Relaxed crystal structures

Sc8Ru (P-62m), relaxed in PBEsol:
{"group": "P-62m", "cell": {"a": 8.27, "c": 3.305}, "sites": [["Sc", "3g", 0.2561, 0, 0.5], ["Sc", "3f", 0.6238, 0, 0], ["Ru", "1a", 0, 0, 0], ["Sc", "2d", "1/3", "2/3", 0.5]]}

Sc8ZrTe (Cmc21), relaxed in PBEsol:
{"group": "Cmc2_1", "cell": {"a": 3.46, "b": 11.324, "c": 23.649}, "sites": [["Te", "4a", 0, 0.1607, 0.25], ["Sc", "4a", 0, 0.8783, 0.2504], ["Sc", "4a", 0, 0.5564, 0.1634], ["Sc", "4a", 0, 0.5573, 0.3367], ["Sc", "4a", 0, 0.2872, 0.1394], ["Sc", "4a", 0, 0.2913, 0.3595], ["Sc", "4a", 0, 0.9471, 0.0622], ["Sc", "4a", 0, 0.9448, 0.44], ["Zr", "4a", 0, 0.6689, 0.0411], ["Sc", "4a", 0, 0.6716, 0.4598]]}
